Relaxed structures from a DFT study of CNH adsorbed on Rh(111) precovered with 4.0 C per nm²

They can include metastable forms and reference structures, such as a clean host or a free molecule. Learned potentials proposed many of the starting structures, and made any amorphous part.

A slab (C5HNRh64), relaxed in rev-vdW-DF2 with the first 32 atoms held:
71
Lattice="10.7803 0 0 -5.3901 9.336 0 0 0 25" pbc="T T F"
Rh 0 1.556 6
Rh 2.695 1.556 6
Rh 5.39 1.556 6
Rh 8.085 1.556 6
Rh -1.347 3.89 6
Rh 1.347 3.89 6
Rh 4.043 3.89 6
Rh 6.738 3.89 6
Rh -2.695 6.224 6
Rh 0 6.224 6
Rh 2.695 6.224 6
Rh 5.39 6.224 6
Rh -4.043 8.558 6
Rh -1.348 8.558 6
Rh 1.348 8.558 6
Rh 4.043 8.558 6
Rh 1.347 0.778 8.2
Rh 4.043 0.778 8.2
Rh 6.738 0.778 8.2
Rh 9.433 0.778 8.2
Rh 0 3.112 8.2
Rh 2.695 3.112 8.2
Rh 5.39 3.112 8.2
Rh 8.085 3.112 8.2
Rh -1.347 5.446 8.2
Rh 1.347 5.446 8.2
Rh 4.043 5.446 8.2
Rh 6.738 5.446 8.2
Rh -2.695 7.78 8.2
Rh 0 7.78 8.2
Rh 2.695 7.78 8.2
Rh 5.39 7.78 8.2
Rh -0.002 4.672 10.348
Rh 5.384 4.672 10.348
Rh 2.692 0.011 10.38
Rh 5.39 0.001 10.351
Rh 8.082 0.005 10.399
Rh 10.771 -0.001 10.354
Rh -1.344 2.33 10.366
Rh 1.346 2.33 10.368
Rh 4.05 2.331 10.369
Rh 6.74 2.328 10.365
Rh -2.7 4.681 10.378
Rh 2.692 4.68 10.373
Rh -1.341 7.001 10.368
Rh 1.348 7.004 10.383
Rh 4.044 7.005 10.383
Rh 6.734 6.999 10.368
Rh 2.691 1.589 12.534
Rh 8.079 1.619 12.532
Rh -2.699 6.258 12.53
Rh -0.004 1.601 12.6
Rh 5.389 1.599 12.602
Rh -1.409 3.861 12.619
Rh 1.391 3.86 12.604
Rh 3.982 3.858 12.61
Rh 6.78 3.86 12.617
Rh 2.693 6.232 12.581
Rh -0.025 6.253 12.6
Rh 5.411 6.251 12.603
Rh -3.999 8.528 12.616
Rh -1.405 8.53 12.616
Rh 1.367 8.545 12.713
Rh 4.006 8.543 12.725
C 0.074 0.057 13.645
C 5.306 0.052 13.65
C -0.004 4.668 13.605
C 5.377 4.666 13.608
C 2.703 7.741 14.094
N 2.751 7.508 15.304
H 1.952 7.372 15.925

A slab (C5HNRh64), relaxed in rev-vdW-DF2 with the first 32 atoms held:
71
Lattice="10.7803 0 0 -5.3901 9.336 0 0 0 25" pbc="T T F"
Rh 0 1.556 6
Rh 2.695 1.556 6
Rh 5.39 1.556 6
Rh 8.085 1.556 6
Rh -1.347 3.89 6
Rh 1.347 3.89 6
Rh 4.043 3.89 6
Rh 6.738 3.89 6
Rh -2.695 6.224 6
Rh 0 6.224 6
Rh 2.695 6.224 6
Rh 5.39 6.224 6
Rh -4.043 8.558 6
Rh -1.348 8.558 6
Rh 1.348 8.558 6
Rh 4.043 8.558 6
Rh 1.347 0.778 8.2
Rh 4.043 0.778 8.2
Rh 6.738 0.778 8.2
Rh 9.433 0.778 8.2
Rh 0 3.112 8.2
Rh 2.695 3.112 8.2
Rh 5.39 3.112 8.2
Rh 8.085 3.112 8.2
Rh -1.347 5.446 8.2
Rh 1.347 5.446 8.2
Rh 4.043 5.446 8.2
Rh 6.738 5.446 8.2
Rh -2.695 7.78 8.2
Rh 0 7.78 8.2
Rh 2.695 7.78 8.2
Rh 5.39 7.78 8.2
Rh 5.39 0.006 10.348
Rh 10.769 0.006 10.348
Rh 2.69 0.014 10.377
Rh 8.081 0.027 10.4
Rh -1.342 2.333 10.382
Rh 1.342 2.331 10.369
Rh 4.051 2.333 10.368
Rh 6.734 2.331 10.381
Rh -2.7 4.676 10.382
Rh -0.009 4.668 10.354
Rh 2.691 4.682 10.381
Rh 5.39 4.667 10.352
Rh -1.342 7.001 10.367
Rh 1.347 7.003 10.371
Rh 4.047 7.006 10.372
Rh 6.736 6.999 10.367
Rh 2.69 1.593 12.528
Rh -2.7 6.26 12.528
Rh 2.69 6.258 12.533
Rh 0.012 1.589 12.602
Rh 5.371 1.593 12.602
Rh -1.398 3.873 12.616
Rh 1.392 3.86 12.618
Rh 3.981 3.864 12.618
Rh 6.769 3.873 12.619
Rh -0.004 6.268 12.606
Rh 5.386 6.266 12.602
Rh -3.997 8.524 12.61
Rh -1.412 8.528 12.609
Rh 1.386 8.524 12.61
Rh 3.989 8.522 12.618
Rh 8.082 1.59 12.713
C -0.001 4.676 13.608
C 5.375 4.678 13.614
C -5.385 9.328 13.608
C -0.021 9.329 13.601
C 8.072 1.772 14.561
N 8.062 1.792 15.745
H 8.09 2.313 16.607

A slab (C5HNRh64), relaxed in rev-vdW-DF2 with the first 32 atoms held:
71
Lattice="10.7803 0 0 -5.3901 9.336 0 0 0 25" pbc="T T F"
Rh 0 1.556 6
Rh 2.695 1.556 6
Rh 5.39 1.556 6
Rh 8.085 1.556 6
Rh -1.347 3.89 6
Rh 1.347 3.89 6
Rh 4.043 3.89 6
Rh 6.738 3.89 6
Rh -2.695 6.224 6
Rh 0 6.224 6
Rh 2.695 6.224 6
Rh 5.39 6.224 6
Rh -4.043 8.558 6
Rh -1.348 8.558 6
Rh 1.348 8.558 6
Rh 4.043 8.558 6
Rh 1.347 0.778 8.2
Rh 4.043 0.778 8.2
Rh 6.738 0.778 8.2
Rh 9.433 0.778 8.2
Rh 0 3.112 8.2
Rh 2.695 3.112 8.2
Rh 5.39 3.112 8.2
Rh 8.085 3.112 8.2
Rh -1.347 5.446 8.2
Rh 1.347 5.446 8.2
Rh 4.043 5.446 8.2
Rh 6.738 5.446 8.2
Rh -2.695 7.78 8.2
Rh 0 7.78 8.2
Rh 2.695 7.78 8.2
Rh 5.39 7.78 8.2
Rh 0.001 0.003 10.348
Rh 5.379 0.007 10.344
Rh 2.69 0.006 10.368
Rh 8.079 0.011 10.376
Rh 1.351 2.329 10.37
Rh 4.042 2.336 10.382
Rh 6.729 2.333 10.364
Rh 9.434 2.329 10.357
Rh -2.7 4.677 10.37
Rh 0.005 4.67 10.381
Rh 2.694 4.668 10.393
Rh 5.374 4.666 10.361
Rh -1.342 7.006 10.364
Rh 1.349 7.004 10.352
Rh 4.044 6.994 10.366
Rh 6.738 6.999 10.372
Rh 8.088 1.608 12.52
Rh -2.68 6.257 12.531
Rh 2.663 6.296 12.522
Rh 2.686 1.544 12.648
Rh -0.042 1.601 12.593
Rh 5.427 1.579 12.597
Rh -1.37 3.896 12.607
Rh 6.805 3.868 12.606
Rh -0.008 6.23 12.614
Rh 5.391 6.285 12.599
Rh -3.998 8.54 12.604
Rh -1.405 8.527 12.608
Rh 1.383 8.525 12.603
Rh 3.974 8.533 12.612
Rh 1.295 3.932 12.775
Rh 4.03 3.909 12.768
C 5.382 0 13.607
C 10.764 0.013 13.594
C 5.52 4.753 13.652
C 2.64 3.015 13.763
C -0.109 4.788 14.048
N -0.349 4.85 15.261
H 0.1 4.296 15.992

A slab (C5HNRh64), relaxed in rev-vdW-DF2 with the first 32 atoms held:
71
Lattice="10.7803 0 0 -5.3901 9.336 0 0 0 25" pbc="T T F"
Rh 0 1.556 6
Rh 2.695 1.556 6
Rh 5.39 1.556 6
Rh 8.085 1.556 6
Rh -1.347 3.89 6
Rh 1.347 3.89 6
Rh 4.043 3.89 6
Rh 6.738 3.89 6
Rh -2.695 6.224 6
Rh 0 6.224 6
Rh 2.695 6.224 6
Rh 5.39 6.224 6
Rh -4.043 8.558 6
Rh -1.348 8.558 6
Rh 1.348 8.558 6
Rh 4.043 8.558 6
Rh 1.347 0.778 8.2
Rh 4.043 0.778 8.2
Rh 6.738 0.778 8.2
Rh 9.433 0.778 8.2
Rh 0 3.112 8.2
Rh 2.695 3.112 8.2
Rh 5.39 3.112 8.2
Rh 8.085 3.112 8.2
Rh -1.347 5.446 8.2
Rh 1.347 5.446 8.2
Rh 4.043 5.446 8.2
Rh 6.738 5.446 8.2
Rh -2.695 7.78 8.2
Rh 0 7.78 8.2
Rh 2.695 7.78 8.2
Rh 5.39 7.78 8.2
Rh -1.349 2.337 10.349
Rh -1.359 7.001 10.349
Rh 8.095 0.001 10.371
Rh 1.338 2.34 10.383
Rh 4.05 2.336 10.359
Rh 6.742 2.351 10.372
Rh -2.691 4.673 10.383
Rh -0.001 4.662 10.374
Rh 2.71 4.678 10.365
Rh 5.393 4.686 10.354
Rh 1.343 7.012 10.369
Rh 4.051 7.002 10.358
Rh 6.733 6.995 10.397
Rh -5.386 9.333 10.379
Rh -2.709 9.33 10.367
Rh -0.002 9.333 10.359
Rh 5.371 1.524 12.533
Rh 1.324 8.601 12.522
Rh 8.006 1.532 12.615
Rh 2.713 1.578 12.611
Rh 3.977 3.831 12.592
Rh -1.337 3.918 12.608
Rh 1.372 3.93 12.553
Rh 6.764 3.867 12.597
Rh -2.727 6.221 12.604
Rh 0.039 6.193 12.615
Rh 2.614 6.215 12.6
Rh -4.035 8.594 12.601
Rh -1.338 8.636 12.602
Rh 4.011 8.628 12.596
Rh 0.049 1.557 12.715
Rh 5.387 6.249 12.727
C 9.356 2.355 13.643
C 5.375 4.523 13.639
C -1.342 7.039 13.598
C 3.885 7.117 13.649
C 1.38 0.664 14.051
N 1.597 0.649 15.267
H 1.243 1.317 15.953

A slab (C5HNRh64), relaxed in rev-vdW-DF2 with the first 32 atoms held:
71
Lattice="10.7803 0 0 -5.3901 9.336 0 0 0 25" pbc="T T F"
Rh 0 1.556 6
Rh 2.695 1.556 6
Rh 5.39 1.556 6
Rh 8.085 1.556 6
Rh -1.347 3.89 6
Rh 1.347 3.89 6
Rh 4.043 3.89 6
Rh 6.738 3.89 6
Rh -2.695 6.224 6
Rh 0 6.224 6
Rh 2.695 6.224 6
Rh 5.39 6.224 6
Rh -4.043 8.558 6
Rh -1.348 8.558 6
Rh 1.348 8.558 6
Rh 4.043 8.558 6
Rh 1.347 0.778 8.2
Rh 4.043 0.778 8.2
Rh 6.738 0.778 8.2
Rh 9.433 0.778 8.2
Rh 0 3.112 8.2
Rh 2.695 3.112 8.2
Rh 5.39 3.112 8.2
Rh 8.085 3.112 8.2
Rh -1.347 5.446 8.2
Rh 1.347 5.446 8.2
Rh 4.043 5.446 8.2
Rh 6.738 5.446 8.2
Rh -2.695 7.78 8.2
Rh 0 7.78 8.2
Rh 2.695 7.78 8.2
Rh 5.39 7.78 8.2
Rh 2.685 0.004 10.349
Rh -0.001 0.018 10.37
Rh 5.381 0.013 10.367
Rh 8.093 -0.001 10.37
Rh -1.347 2.345 10.353
Rh 1.349 2.339 10.384
Rh 4.035 2.329 10.377
Rh 6.75 2.344 10.37
Rh -0.01 4.666 10.4
Rh 2.687 4.668 10.351
Rh 5.381 4.679 10.372
Rh 8.086 4.665 10.357
Rh -4.043 7.004 10.367
Rh -1.349 6.996 10.36
Rh 1.342 6.997 10.374
Rh 4.034 6.997 10.373
Rh -0.029 6.247 12.527
Rh 5.388 6.239 12.527
Rh 0.028 1.52 12.586
Rh 8.019 1.508 12.596
Rh 2.703 1.575 12.609
Rh 5.413 1.559 12.552
Rh 1.311 3.882 12.611
Rh 4.079 3.851 12.613
Rh 6.651 3.873 12.603
Rh -2.711 6.291 12.591
Rh -4.126 8.514 12.613
Rh -1.282 8.522 12.604
Rh 4.026 8.522 12.624
Rh 1.309 8.572 12.615
Rh -1.353 3.904 12.735
Rh 2.668 6.275 12.703
C 9.424 2.174 13.64
C 2.699 4.612 13.643
C 7.928 4.773 13.646
C -2.703 9.303 13.588
C 2.767 7.853 14.058
N 2.673 8.042 15.274
H 2.205 7.436 15.949
